Relaxed structures from a DFT study of an N dangling bond (backed by two Si and one Ga) near the interface of Si3N4 on the polar faces of Al0.25Ga0.75N

They can include metastable forms and reference structures, such as a clean host or a free molecule. Learned potentials proposed many of the starting structures, and made any amorphous part.

A periodic cell (Al40Ga110H41N292Si100, charge -1), relaxed in HSE06:
583
Lattice="11.0371 11.4701 0 -11.9201 11.4701 0 -0.3003 -0.2072 23.7841" pbc="T T T"
H -4.178 10.316 0.016
H 7.29 10.32 0.019
N 0.039 6.633 0.534
N -1.721 12.673 0.471
N 9.757 12.673 0.474
N -0.401 18.103 0.531
N -2.305 4.41 0.676
N -2.745 15.881 0.675
N 0.751 3.524 0.835
N 2.123 8.902 0.845
N -0.915 9.683 0.826
N -7.172 11.076 0.765
N 4.306 11.078 0.769
N -4.927 13.452 0.798
N 6.551 13.452 0.801
N -8.088 14.186 0.828
N 3.391 14.187 0.829
N 0.311 14.995 0.833
N -5.829 16.499 0.762
N 5.648 16.498 0.761
N 1.682 20.372 0.843
N -1.357 21.153 0.826
N -3.173 7.375 0.917
N -6.234 8.043 0.912
N 5.244 8.043 0.914
N -3.614 18.845 0.917
N 3.1 5.808 0.962
N -4.006 10.422 1.003
N 7.471 10.422 1.006
N -10.284 11.888 0.957
N 1.195 11.887 0.956
N 2.659 17.278 0.961
Ga -3.175 13.969 1.241
Ga 8.303 13.97 1.242
Ga -1.338 7.86 1.333
Al -2.226 10.972 1.317
Al 9.251 10.971 1.318
Ga -1.779 19.329 1.331
Al 0.406 1.681 1.355
Ga -0.527 4.874 1.392
Ga -3.645 5.576 1.44
Ga 1.787 7.052 1.374
Al 0.839 10.191 1.424
Ga -5.381 11.745 1.418
Ga 6.096 11.746 1.423
Ga -8.555 12.365 1.431
Ga 2.922 12.365 1.434
Al -0.036 13.15 1.354
Ga -6.232 14.663 1.394
Ga 5.246 14.663 1.395
Ga -0.967 16.344 1.391
Ga -4.085 17.045 1.44
Ga 1.346 18.522 1.372
Al 0.397 21.661 1.422
Ga 2.58 4.095 1.455
Al 4.764 6.269 1.452
Ga -4.49 8.633 1.543
Ga 6.988 8.632 1.544
Ga -7.577 9.331 1.492
Ga 3.901 9.331 1.495
Ga 2.138 15.566 1.455
Al 4.323 17.74 1.452
N -2.251 10.939 3.233
N 9.227 10.939 3.234
N -3.128 13.987 3.249
N 0.357 1.758 3.271
N -2.687 2.518 3.251
N -0.515 4.849 3.306
N -1.377 7.843 3.293
N 0.861 10.077 3.33
N -0.084 13.228 3.27
N -0.956 16.318 3.304
N -1.818 19.312 3.291
N 0.42 21.547 3.328
N 2.575 4.056 3.402
N -3.653 5.549 3.364
N -6.652 6.33 3.372
N 4.826 6.33 3.373
N 1.732 7.114 3.37
N -4.53 8.615 3.45
N -7.581 9.322 3.417
N 3.897 9.322 3.42
N -5.393 11.676 3.366
N 6.085 11.676 3.37
N -8.426 12.426 3.378
N 3.052 12.426 3.381
N -6.259 14.793 3.353
N 5.22 14.794 3.354
N 2.133 15.526 3.402
N -4.094 17.018 3.364
N 1.291 18.584 3.368
N 6.948 8.614 3.451
Al 3.041 5.83 3.919
Ga -0.933 9.649 3.933
Ga -10.232 11.919 3.914
Ga 1.244 11.918 3.918
Ga -1.822 12.714 3.942
Ga 9.656 12.714 3.94
Ga -4.922 13.484 3.926
Ga 6.556 13.485 3.927
Ga -2.718 15.757 3.95
Al 2.6 17.3 3.918
Ga -1.374 21.118 3.93
Ga 0.803 3.523 3.964
Ga -2.276 4.289 3.95
Ga -0.034 6.61 3.994
Ga -3.148 7.344 3.979
Al -6.262 8.08 4.013
Al 5.215 8.079 4.015
Al 2.138 8.855 3.999
Ga -4.025 10.437 3.97
Ga 7.453 10.436 3.97
Ga -7.133 11.145 4.033
Ga 4.344 11.144 4.036
Ga -8.016 14.226 3.987
Ga 3.461 14.226 3.988
Ga 0.361 14.992 3.964
Al -5.832 16.526 3.974
Al 5.647 16.527 3.974
Ga -0.475 18.078 3.991
Ga -3.59 18.812 3.978
Al 1.698 20.324 3.996
N 2.999 5.843 5.846
N 2.558 17.313 5.845
N -1.383 1.227 5.891
N 0.774 3.546 5.917
N -2.227 4.301 5.899
N -0.032 6.56 5.942
N -3.143 7.362 5.913
N -6.285 8.13 5.891
N 5.192 8.129 5.893
N -9.314 8.852 5.895
N 2.163 8.853 5.899
N -0.944 9.652 5.881
N -4.055 10.456 5.918
N 7.422 10.455 5.92
N -10.226 11.931 5.887
N 1.252 11.931 5.89
N -1.823 12.697 5.891
N -4.932 13.428 5.896
N 6.546 13.429 5.899
N -8.025 14.221 5.927
N 3.453 14.22 5.928
N 0.333 15.014 5.917
N -2.669 15.769 5.898
N -5.813 16.512 5.857
N 5.666 16.513 5.858
N -0.473 18.029 5.939
N -3.586 18.83 5.912
N -1.386 21.12 5.88
N -7.109 11.13 5.981
N 4.368 11.129 5.985
Ga -2.717 2.499 6.513
Ga 2.57 4.051 6.522
Al -0.496 4.803 6.525
Ga -3.605 5.56 6.499
Ga -6.705 6.321 6.515
Ga 4.774 6.319 6.517
Al 1.721 7.094 6.493
Ga -1.366 7.878 6.541
Ga -4.502 8.647 6.509
Ga 6.975 8.643 6.506
Al -7.583 9.365 6.524
Al 3.893 9.364 6.526
Ga -10.647 10.146 6.545
Ga 9.211 10.916 6.543
Al -5.371 11.683 6.534
Al 6.105 11.683 6.532
Ga -3.159 13.966 6.516
Ga -6.251 14.727 6.535
Ga 5.226 14.73 6.533
Ga 2.127 15.522 6.522
Al -0.939 16.271 6.523
Ga -4.047 17.026 6.499
Al 1.281 18.564 6.49
Ga -1.808 19.343 6.534
Ga 0.385 1.738 6.554
Ga 0.828 10.147 6.555
Ga -2.269 10.917 6.55
Ga -8.466 12.434 6.563
Ga 3.009 12.435 6.565
Ga -0.059 13.207 6.561
N -0.488 4.791 8.419
N -3.652 5.554 8.433
N 1.726 7.095 8.382
N -4.533 8.628 8.448
N 6.944 8.625 8.449
N -7.556 9.329 8.411
N 3.921 9.328 8.414
N -5.383 11.687 8.432
N 6.095 11.686 8.435
N -0.931 16.26 8.415
N -4.095 17.022 8.432
N 1.284 18.565 8.379
N 0.414 1.701 8.521
N -2.723 2.502 8.453
N 2.611 4.007 8.48
N -6.652 6.315 8.473
N 4.826 6.314 8.475
N -1.373 7.915 8.479
N -10.635 10.188 8.513
N 0.842 10.191 8.524
N -2.27 10.915 8.493
N 9.21 10.914 8.493
N -8.498 12.471 8.52
N 2.981 12.471 8.525
N -0.025 13.17 8.525
N -3.164 13.969 8.453
N -6.289 14.753 8.489
N 5.189 14.754 8.489
N 2.169 15.478 8.479
N -1.816 19.379 8.473
Ga -2.28 4.311 9.031
Ga -0.041 6.606 9.03
Ga -3.165 7.363 9.02
Al -6.255 8.091 9.031
Al 5.221 8.088 9.031
Ga -2.723 15.774 9.033
Ga -0.481 18.07 9.027
Ga -3.608 18.826 9.019
Ga -1.392 1.235 9.107
Ga 0.843 3.516 9.131
Al -5.372 5.034 9.053
Ga 3.02 5.814 9.094
Ga -9.323 8.857 9.109
Ga 2.149 8.858 9.115
Ga -4.05 10.413 9.106
Ga 7.426 10.407 9.085
Ga -7.164 11.135 9.07
Ga 4.309 11.132 9.066
Ga -1.836 12.7 9.128
Ga -4.939 13.465 9.102
Ga 6.538 13.469 9.093
Al -8.022 14.226 9.105
Al 3.454 14.228 9.103
Ga 0.399 14.985 9.131
Al -5.814 16.499 9.055
Ga 2.58 17.285 9.091
Ga -0.928 9.705 9.218
Al -10.205 11.922 9.16
Al 1.273 11.923 9.171
Ga -1.361 21.162 9.19
N -5.351 4.999 10.945
N -3.136 7.379 10.925
N -6.27 8.083 10.915
N 5.21 8.083 10.918
N -2.727 15.781 10.95
N -5.794 16.467 10.947
N -0.461 18.11 10.948
N -3.58 18.849 10.925
N -1.414 1.294 11.05
N -2.284 4.311 10.953
N 2.963 5.84 11.039
N -0.019 6.641 10.951
N 7.429 10.409 11.047
N -7.217 11.049 11.002
N 4.265 11.045 11.004
N -8.02 14.233 11
N 3.461 14.235 11.001
N 2.522 17.312 11.036
N 0.818 3.495 11.125
N -9.302 8.806 11.075
N 2.176 8.806 11.081
N -4.052 10.41 11.051
N -10.247 11.916 11.071
N 1.248 11.921 11.091
N -1.846 12.767 11.053
N -4.886 13.449 11.066
N 6.595 13.449 11.062
N 0.379 14.972 11.121
N -0.93 9.763 11.224
N -1.366 21.222 11.206
Ga -0.511 4.866 11.527
Ga -0.958 16.331 11.532
Al 0.353 1.704 11.641
Al -2.694 2.578 11.578
Ga -3.618 5.622 11.585
Ga -6.697 6.273 11.558
Ga 4.782 6.267 11.561
Ga -1.382 7.911 11.608
Ga -4.494 8.604 11.564
Ga 6.981 8.592 11.566
Al -7.55 9.27 11.6
Al 3.923 9.262 11.605
Ga -5.45 11.636 11.628
Ga 6.022 11.636 11.593
Al -0.093 13.18 11.644
Al -3.132 14.038 11.595
Ga -6.253 14.691 11.638
Ga 5.225 14.699 11.63
Ga -4.058 17.082 11.587
Ga -1.824 19.366 11.603
Al 1.667 7.071 11.679
Ga -8.457 12.429 11.707
Ga 3.031 12.435 11.705
Al 1.226 18.542 11.675
Ga 2.606 4.052 11.784
Ga 9.13 11.025 11.752
Ga 2.158 15.528 11.78
Ga -10.537 10.118 11.861
Ga 0.928 10.115 11.876
Ga -2.37 11.053 11.884
H 0.237 1.504 13.22
H -0.176 13.006 13.221
H -8.339 12.578 13.279
H 3.289 12.596 13.288
N -2.537 2.942 13.384
N -4.504 8.262 13.447
N -5.9 11.478 13.445
N 5.653 11.488 13.425
N -2.98 14.442 13.386
N -0.68 5.19 13.455
N -3.403 5.762 13.497
N -6.475 6.099 13.455
N 5.009 6.101 13.458
N -1.49 7.794 13.494
N 6.976 8.282 13.454
N -1.126 16.679 13.454
N -3.844 17.249 13.498
N 0.948 18.63 13.546
N -1.931 19.291 13.496
N 1.391 7.151 13.551
N -7.424 8.687 13.551
N 4.056 8.684 13.556
N 2.946 4.281 13.662
N -3.009 11.57 13.664
N -6.357 14.608 13.737
N 5.126 14.605 13.73
N 2.504 15.745 13.656
N -9.911 9.834 13.813
N 1.578 9.829 13.822
N 8.577 11.473 13.809
H -0.017 4.524 13.876
Si -2.326 4.562 13.929
H -7.206 9.625 13.928
H 4.261 9.616 13.947
H -5.383 14.853 13.949
H 6.096 14.858 13.948
Si -2.774 16.042 13.942
H -0.468 16.01 13.883
Si -3.085 7.408 14.008
Si -5.994 7.61 14.04
Si 5.487 7.611 14.042
Si -3.526 18.886 14.006
Si -0.217 6.834 14.116
Si -0.659 18.312 14.113
Si -7.37 16.117 14.217
Si 4.103 16.119 14.213
H 0.453 2.646 14.312
Si 2.38 8.345 14.317
H 0.006 14.123 14.299
Si 1.942 19.821 14.31
H 9.316 10.981 14.36
Si -4.5 11.202 14.432
Si 6.953 11.193 14.489
Si -6.282 12.815 14.484
Si 5.156 12.817 14.451
Si -3.072 13.131 14.487
Si 8.397 13.195 14.569
N 0.555 3.387 15.015
N 0.106 14.867 15
Si 2.174 3.906 15.128
Si -10.578 10.61 15.11
Si 0.89 10.596 15.118
N 6.815 12.859 15.148
Si 1.724 15.371 15.121
N -4.659 12.862 15.16
N -10.393 12.28 15.388
N 1.067 12.273 15.369
N -1.245 22.126 15.534
N -2.274 4.316 15.597
N -0.795 10.61 15.55
N -2.709 15.811 15.608
N -3.018 7.849 15.714
N -1.835 13.303 15.737
N -8.555 14.221 15.717
N 2.92 14.208 15.704
N -3.456 19.334 15.714
N -1.38 1.839 15.769
N -5.79 7.654 15.75
N 5.691 7.655 15.754
N -4.894 10.187 15.758
N 6.585 10.183 15.79
N 4.21 11.942 15.77
N -7.264 11.956 15.79
N -0.388 6.789 15.869
N 4.254 16.301 15.945
N -0.829 18.264 15.866
Si -0.862 3.46 16.027
N 2.812 8.045 16.009
N -8.671 8.052 16.003
Si -1.316 14.913 16.014
N -7.223 16.311 15.95
Si -0.095 0.812 16.137
Si -0.585 12.243 16.098
Si 2.558 12.648 16.137
H -2.435 5.111 16.199
Si -8.893 12.657 16.15
H -2.832 16.609 16.212
N 1.941 5.254 16.258
Si -4.444 8.608 16.271
Si 7.033 8.594 16.29
N 1.5 16.723 16.25
Si -1.673 7.593 16.746
Si -7.104 7.935 16.741
Si 4.375 7.93 16.746
N -10.193 10.028 16.749
Si -2.114 19.057 16.747
N 1.31 10.039 16.767
Si -6.198 10.87 16.755
Si 5.264 10.87 16.775
Si -7.386 14.821 16.846
Si 4.081 14.811 16.836
H -5.508 13.533 16.915
H 5.963 13.525 16.923
Si 0.487 5.754 17.008
Si 0.041 17.213 17.001
Si 3.435 5.399 17.057
Si 2.993 16.865 17.051
Si -0.347 10.199 17.158
Si -0.804 21.673 17.151
Si -8.963 9.168 17.439
N -7.231 9.58 17.374
N 4.252 9.573 17.384
N -0.415 4.216 17.47
Si 2.52 9.163 17.454
N -0.858 15.677 17.462
N -6.225 13.841 17.581
N 5.239 13.831 17.578
H -4.668 6.055 17.692
H -5.113 17.528 17.698
N -1.159 8.909 17.8
N -9.334 12.838 17.795
N 2.138 12.828 17.787
N -1.619 20.389 17.79
N -0.146 0.318 17.862
N -2.076 6.438 17.942
N -0.594 11.785 17.855
N -2.52 17.908 17.942
N 3.608 18.175 17.946
N 4.051 6.707 17.955
N -4.397 8.776 17.994
N 7.082 8.774 18.006
N -5.071 11.594 18.027
N 6.399 11.597 18.033
N 3.497 4.015 18.067
N 3.05 15.478 18.058
H -9.894 12.102 18.197
H 1.534 12.113 18.163
N 0.606 6.744 18.445
N 0.159 18.214 18.437
H -3.147 13.607 18.457
H 8.3 13.618 18.533
Si -3.547 6 18.645
Si -3.99 17.467 18.648
Si -4.108 10.364 18.722
Si 7.365 10.366 18.73
Si -9.251 14.212 18.799
Si 2.228 14.201 18.791
Si -1.419 3.896 18.906
Si -1.859 15.36 18.898
N -1.83 2.214 18.983
Si -6.004 12.753 18.998
Si 5.457 12.756 19.007
N -2.278 13.679 18.978
N -3.125 4.436 19.197
Si -0.912 6.521 19.227
N -9.371 8.848 19.179
N 2.114 8.845 19.193
N -3.565 15.905 19.198
Si -1.353 17.984 19.225
Si -1.116 0.688 19.276
Si -1.557 12.155 19.264
N -2.503 10.671 19.359
N 8.974 10.676 19.355
Si -1.368 9.3 19.488
Si -1.812 20.771 19.486
Si -4.979 8.132 19.554
Si 6.501 8.129 19.567
Si 4.271 6.282 19.672
Si 3.829 17.756 19.664
N 1.29 3.037 19.824
Si 1.603 7.267 19.79
N -6.939 11.418 19.806
N 4.538 11.408 19.813
N 0.861 14.504 19.828
Si 1.159 18.738 19.778
N -0.552 4.985 19.935
N -0.991 16.448 19.929
N -8.124 13.781 19.997
N 3.374 13.767 19.974
N -6.497 16.382 20.032
N 4.979 16.382 20.027
N 2.563 5.864 20.133
N -3.983 6.868 20.095
N -6.585 7.932 20.112
N 4.895 7.93 20.122
N 2.12 17.336 20.123
N -4.422 18.336 20.099
N -1.582 7.778 20.175
N -4.841 9.758 20.163
N 6.639 9.758 20.17
N -5.529 13.959 20.222
N 5.954 13.961 20.222
N -2.023 19.247 20.169
Si -4.377 4.062 20.29
Si -4.816 15.526 20.29
N -0.025 9.891 20.445
Si -9.759 10.066 20.418
Si 1.719 10.066 20.425
N -9.782 11.793 20.36
N 1.697 11.792 20.363
N -0.467 21.363 20.437
Si 1.12 4.664 20.468
Si 0.683 16.132 20.463
Si -6.693 9.749 20.642
Si -8.149 12.212 20.65
Si -7.028 14.843 20.612
Si 4.45 14.843 20.608
Si 4.784 9.744 20.652
Si 3.329 12.207 20.652
Si 1.128 1.604 20.904
Si 0.685 13.072 20.904
N -0.49 0.938 21
H -0.382 10.706 20.956
N -0.933 12.41 20.995
H -0.824 22.175 20.953
Si -2.792 7.377 21.316
Si -3.229 18.847 21.316
H -0.292 19.694 21.346
N 0.695 7.365 21.404
H 0.15 8.225 21.352
N 0.254 18.835 21.397
N -8.336 9.892 21.512
N 3.142 9.891 21.521
Si -4.217 10.093 21.76
Si 7.262 10.092 21.767
N -4.134 4.326 22.031
N -3.546 11.746 22.02
N 7.934 11.746 22.022
N -4.572 15.793 22.031
N 0.769 4.83 22.183
N -1.939 6.031 22.215
N -3.286 8.742 22.176
N 8.199 8.743 22.176
N -5.947 10.153 22.248
N 0.331 16.3 22.179
N -2.376 17.501 22.212
N 5.533 10.152 22.255
H -4.35 12.293 22.341
H 7.128 12.295 22.337
N -7.854 12.413 22.33
N 3.627 12.414 22.331
N -7.409 15.117 22.27
N 4.064 15.116 22.265
Si -1.667 1.255 22.375
N 1.666 2.3 22.394
N -1.373 3.035 22.384
H -6.018 6.141 22.392
H 5.471 6.143 22.395
Si -2.108 12.725 22.37
N 1.224 13.768 22.394
N -1.812 14.506 22.382
Si -0.172 6.241 22.492
Si -0.61 17.71 22.488
Si -2.524 4.407 22.686
Si -2.962 15.876 22.685
Si -7.426 10.83 22.797
Si 4.053 10.831 22.802
Si -6.154 16.221 22.79
Si 5.319 16.221 22.788
Si 0.366 3.35 22.895
Si -8.498 13.885 22.89
Si 2.978 13.884 22.892
Si -0.074 14.821 22.893
H 1.891 8.683 23.61
H -1.262 9.458 23.588
H 1.45 20.153 23.608
H -1.705 20.929 23.588
H -3.525 7.333 23.692
H -6.503 7.887 23.677
H 4.974 7.887 23.679
H -3.967 18.802 23.692
